Relaxed surfaces of Cs2Pt13Cu10Na10 (C2/m)

Miller indices refer to the conventional cell with roughly a = 8.8 Å, b = 5.3 Å, c = 28.9 Å, beta = 90.2°. A slab's termination, or an adsorbate's site, needn't be the most stable one. Unless it was free, the lattice is the bulk crystal's, which may come from another functional.

A (001) slab (2 Cs, 10 Cu, 10 Na and 13 Pt atoms), relaxed in r2SCAN:
35
Lattice="5.1366 0 0 2.4184 4.5317 0 0 0 42.1458" pbc="T T F"
Cs 5.135 3.08 8.151
Pt 1.314 0.788 10.427
Cu 3.938 0.801 10.53
Cu 2.56 3.097 10.53
Na 5.15 3.089 12.067
Pt 2.644 1.586 12.572
Na 0.121 0.073 13.148
Cu 3.909 2.345 14.717
Pt 2.694 0.063 14.764
Pt 1.324 2.347 14.764
Na 0.132 0.079 16.3
Cu 5.146 3.087 16.832
Na 2.603 1.561 17.373
Pt 5.175 1.581 18.912
Pt 3.831 3.822 18.912
Cu 6.381 3.827 18.928
Na 2.602 1.561 20.546
Pt 0.062 0.037 21.073
Na 5.076 3.045 21.599
Cu 1.298 0.779 23.218
Pt 3.848 0.784 23.234
Pt 2.504 3.025 23.234
Na 5.076 3.045 24.773
Cu 2.533 1.519 25.314
Na 7.547 4.527 25.846
Pt 2.566 0.012 27.382
Pt 1.219 2.259 27.382
Cu 3.77 2.261 27.429
Na 0.003 0.002 28.998
Pt 5.034 3.02 29.574
Na 2.529 1.517 30.079
Cu 5.119 1.509 31.616
Cu 3.741 3.805 31.616
Pt 6.364 3.818 31.719
Cs 2.544 1.526 33.995

A (001) slab with Cs2 beyond the crystal's formula (4 Cs, 10 Cu, 10 Na and 13 Pt atoms), relaxed in r2SCAN:
37
Lattice="5.1366 0 0 2.4184 4.5317 0 0 0 48.2336" pbc="T T F"
Cs 2.228 1.336 6.154
Cs 5.244 3.145 11.13
Pt 1.431 0.858 13.484
Cu 4.053 0.87 13.569
Cu 2.675 3.166 13.569
Na 5.268 3.16 15.097
Pt 2.767 1.66 15.618
Na 0.242 0.145 16.187
Pt 2.816 0.135 17.805
Pt 1.445 2.421 17.805
Cu 4.032 2.418 17.758
Na 0.255 0.153 19.342
Cu 5.27 3.161 19.875
Na 2.727 1.636 20.414
Pt 5.299 1.655 21.955
Pt 3.955 3.896 21.955
Cu 6.505 3.902 21.972
Na 2.726 1.635 23.59
Pt 0.186 0.111 24.117
Na 5.2 3.119 24.644
Cu 1.422 0.853 26.262
Pt 3.971 0.858 26.278
Pt 2.627 3.1 26.278
Na 5.2 3.119 27.819
Cu 2.657 1.594 28.359
Na 0.116 0.07 28.892
Pt 2.692 0.088 30.428
Pt 1.345 2.333 30.428
Cu 3.895 2.336 30.476
Na 0.13 0.078 32.047
Pt 5.16 3.095 32.616
Na 2.658 1.595 33.137
Cu 5.251 1.589 34.665
Cu 3.874 3.885 34.665
Pt 6.496 3.896 34.75
Cs 2.683 1.609 37.103
Cs 5.698 3.418 42.079

A (001) slab with Cs2 beyond the crystal's formula (6 Cs, 20 Cu, 20 Na and 26 Pt atoms), relaxed in r2SCAN:
72
Lattice="5.1366 0 0 0.2999 9.0635 0 0 0 48.2336" pbc="T T F"
Cs 2.072 7.987 6.181
Cs 2.839 1.373 11.135
Cs 0.396 5.922 11.137
Pt 4.149 3.671 13.476
Pt 1.732 8.204 13.479
Cu 0.259 1.364 13.566
Cu 1.634 3.659 13.563
Cu 2.974 5.895 13.566
Cu 4.354 8.193 13.57
Na 2.85 1.371 15.095
Na 0.431 5.901 15.094
Pt 0.347 2.872 15.613
Pt 3.066 7.402 15.615
Na 2.96 4.385 16.182
Na 0.542 8.917 16.184
Cu 1.614 2.113 17.754
Pt 4.164 2.11 17.802
Pt 0.398 4.396 17.803
Pt 1.746 6.641 17.803
Cu 4.332 6.645 17.754
Pt 3.116 8.928 17.803
Na 2.973 4.378 19.339
Na 0.555 8.91 19.339
Cu 2.851 1.371 19.873
Cu 0.433 5.902 19.873
Na 0.309 2.895 20.411
Na 3.027 7.427 20.412
Pt 1.537 0.634 21.954
Cu 4.086 0.63 21.97
Pt 2.881 2.876 21.955
Cu 1.668 5.161 21.971
Pt 4.255 5.166 21.954
Pt 0.463 7.408 21.955
Na 0.308 2.896 23.59
Na 3.026 7.428 23.59
Pt 2.904 4.42 24.117
Pt 0.486 8.952 24.117
Na 2.782 1.413 24.644
Na 0.364 5.944 24.644
Pt 0.209 1.433 26.279
Pt 1.553 3.675 26.28
Cu 4.14 3.679 26.263
Pt 2.927 5.964 26.279
Cu 1.722 8.211 26.263
Pt 4.271 8.206 26.279
Na 2.781 1.414 27.822
Na 0.362 5.946 27.822
Cu 0.238 2.938 28.361
Cu 2.957 7.47 28.36
Na 2.835 4.462 28.894
Na 0.417 8.994 28.894
Pt 4.063 2.199 30.431
Pt 0.274 4.444 30.431
Pt 1.644 6.731 30.43
Pt 2.992 8.976 30.431
Cu 1.476 2.196 30.479
Cu 4.194 6.728 30.479
Na 2.848 4.455 32.05
Na 0.43 8.987 32.051
Pt 2.742 1.437 32.62
Pt 0.324 5.971 32.619
Na 0.24 2.938 33.139
Na 2.959 7.471 33.139
Cu 1.456 0.65 34.671
Cu 2.831 2.945 34.667
Cu 4.172 5.18 34.664
Cu 0.416 7.478 34.668
Pt 4.078 0.638 34.758
Pt 1.658 5.168 34.755
Cs 0.25 2.936 37.099
Cs 2.993 7.45 37.097
Cs 1.317 5.385 42.052

A (001) slab with Cs2Cu6Na6Pt9 beyond the crystal's formula (4 Cs, 16 Cu, 16 Na and 22 Pt atoms), relaxed in r2SCAN:
58
Lattice="5.1366 0 0 2.4184 4.5317 0 0 0 61.0518" pbc="T T F"
Cs 0.118 0.071 7.522
Pt 2.688 0.085 9.841
Pt 1.34 2.331 9.841
Cu 3.898 2.338 9.846
Na 0.133 0.08 11.32
Cu 5.166 3.099 11.89
Na 2.606 1.563 12.439
Pt 5.18 1.582 13.962
Pt 3.834 3.825 13.962
Cu 6.388 3.832 13.982
Na 2.61 1.566 15.6
Pt 0.072 0.043 16.127
Na 5.085 3.05 16.649
Cu 1.306 0.783 18.273
Pt 3.856 0.79 18.287
Pt 2.512 3.03 18.287
Na 5.084 3.049 19.827
Cu 2.54 1.524 20.369
Na -0.001 0 20.9
Pt 2.575 0.016 22.439
Pt 1.226 2.264 22.439
Cu 3.778 2.266 22.485
Na 0.01 0.006 24.054
Pt 5.042 3.025 24.634
Na 2.535 1.521 25.129
Cu 5.122 1.51 26.673
Cu 3.744 3.808 26.673
Pt 6.368 3.82 26.785
Cs 2.551 1.53 29.007
Cs 5.252 3.15 32.045
Pt 1.435 0.861 34.267
Cu 4.058 0.872 34.379
Cu 2.68 3.17 34.379
Na 5.268 3.16 35.922
Pt 2.76 1.656 36.417
Na 0.237 0.142 36.998
Pt 2.81 0.132 38.613
Pt 1.44 2.417 38.613
Cu 4.024 2.414 38.567
Na 0.248 0.149 40.151
Cu 5.263 3.157 40.683
Na 2.719 1.631 41.225
Pt 5.291 1.65 42.765
Pt 3.946 3.891 42.765
Cu 6.497 3.897 42.778
Na 2.718 1.63 44.403
Pt 0.175 0.105 44.925
Na 5.193 3.115 45.452
Cu 1.415 0.849 47.07
Pt 3.969 0.855 47.09
Pt 2.623 3.099 47.09
Na 5.197 3.117 48.613
Cu 2.637 1.582 49.161
Na 0.114 0.069 49.732
Pt 2.696 0.064 51.211
Pt 1.326 2.349 51.211
Cu 3.904 2.342 51.205
Cs 0.13 0.078 53.529

A (001) slab with Cu6Na12Pt9 beyond the crystal's formula (2 Cs, 16 Cu, 22 Na and 22 Pt atoms), relaxed in r2SCAN:
62
Lattice="5.1366 0 0 2.4184 4.5317 0 0 0 63.2014" pbc="T T F"
Na 2.591 1.554 8.152
Na 5.184 3.11 8.252
Na 0.112 0.067 9.518
Pt 2.682 0.08 10.815
Pt 1.334 2.328 10.815
Cu 3.891 2.334 10.839
Na 0.131 0.079 12.441
Cu 5.163 3.097 12.902
Na 2.612 1.567 13.473
Pt 5.187 1.59 14.997
Pt 3.845 3.828 14.997
Cu 6.394 3.835 15.014
Na 2.618 1.57 16.636
Pt 0.081 0.048 17.159
Na 5.094 3.055 17.687
Cu 1.315 0.789 19.307
Pt 3.865 0.794 19.321
Pt 2.52 3.036 19.321
Na 5.092 3.054 20.862
Cu 2.549 1.529 21.403
Na 0.008 0.005 21.935
Pt 2.583 0.021 23.473
Pt 1.235 2.269 23.473
Cu 3.787 2.271 23.52
Na 0.018 0.011 25.089
Pt 5.05 3.029 25.669
Na 2.542 1.525 26.165
Cu 5.127 1.514 27.707
Cu 3.75 3.81 27.707
Pt 6.374 3.823 27.82
Cs 2.552 1.531 30.045
Cs 5.25 3.149 33.156
Pt 1.429 0.857 35.381
Cu 4.053 0.87 35.494
Cu 2.676 3.166 35.494
Na 5.261 3.156 37.037
Pt 2.753 1.651 37.532
Na 0.23 0.138 38.112
Pt 2.801 0.127 39.728
Pt 1.431 2.411 39.728
Cu 4.016 2.409 39.681
Na 0.24 0.144 41.266
Cu 5.254 3.151 41.799
Na 2.71 1.626 42.34
Pt 5.282 1.644 43.88
Pt 3.938 3.886 43.88
Cu 6.488 3.892 43.894
Na 2.709 1.625 45.514
Pt 0.167 0.1 46.042
Na 5.185 3.11 46.565
Cu 1.409 0.845 48.187
Pt 3.958 0.852 48.205
Pt 2.616 3.091 48.205
Na 5.191 3.113 49.729
Cu 2.64 1.583 50.299
Na 0.116 0.07 50.76
Pt 2.702 0.068 52.387
Cu 3.911 2.346 52.362
Pt 1.332 2.352 52.387
Na 0.136 0.082 53.683
Na 2.619 1.571 54.949
Na 5.212 3.126 55.049
